Relaxed surfaces of Ac2SiCl2 (P-3m1)

Miller indices refer to the conventional cell with roughly a = 4.5 Å, c = 9.3 Å. A slab's termination, or an adsorbate's site, needn't be the most stable one. Unless it was free, the lattice is the bulk crystal's, which may come from another functional.

A (0001) slab (4 Ac, 4 Cl and 2 Si atoms), relaxed in r2SCAN+rVV10:
10
Lattice="4.7071 0 0 -2.3536 4.0765 0 0 0 30.2476" pbc="T T F"
Cl 0 2.718 7.823
Ac 2.354 1.359 9.321
Si 0 0 11.036
Ac 0 2.718 12.749
Cl 2.354 1.359 14.171
Cl 0 2.718 16.076
Ac 2.354 1.359 17.499
Si 0 0 19.212
Ac 0 2.718 20.927
Cl 2.354 1.359 22.425

A (0001) slab (6 Ac, 6 Cl and 3 Si atoms), relaxed in r2SCAN+rVV10 with the first 7 atoms held:
15
Lattice="4.7071 0 0 -2.3536 4.0765 0 0 0 38.425" pbc="T T F"
Cl 2.354 1.359 14.17
Cl 0 2.718 16.077
Ac 2.354 1.359 17.5
Si 0 0 19.212
Ac 0 2.718 20.925
Cl 2.354 1.359 22.348
Cl 0 2.718 24.255
Cl 0 2.718 7.823
Ac 2.354 1.359 9.321
Si 0 0 11.036
Ac 0 2.718 12.749
Ac 2.354 1.359 25.676
Si 0 0 27.389
Ac 0 2.718 29.104
Cl 2.354 1.359 30.602
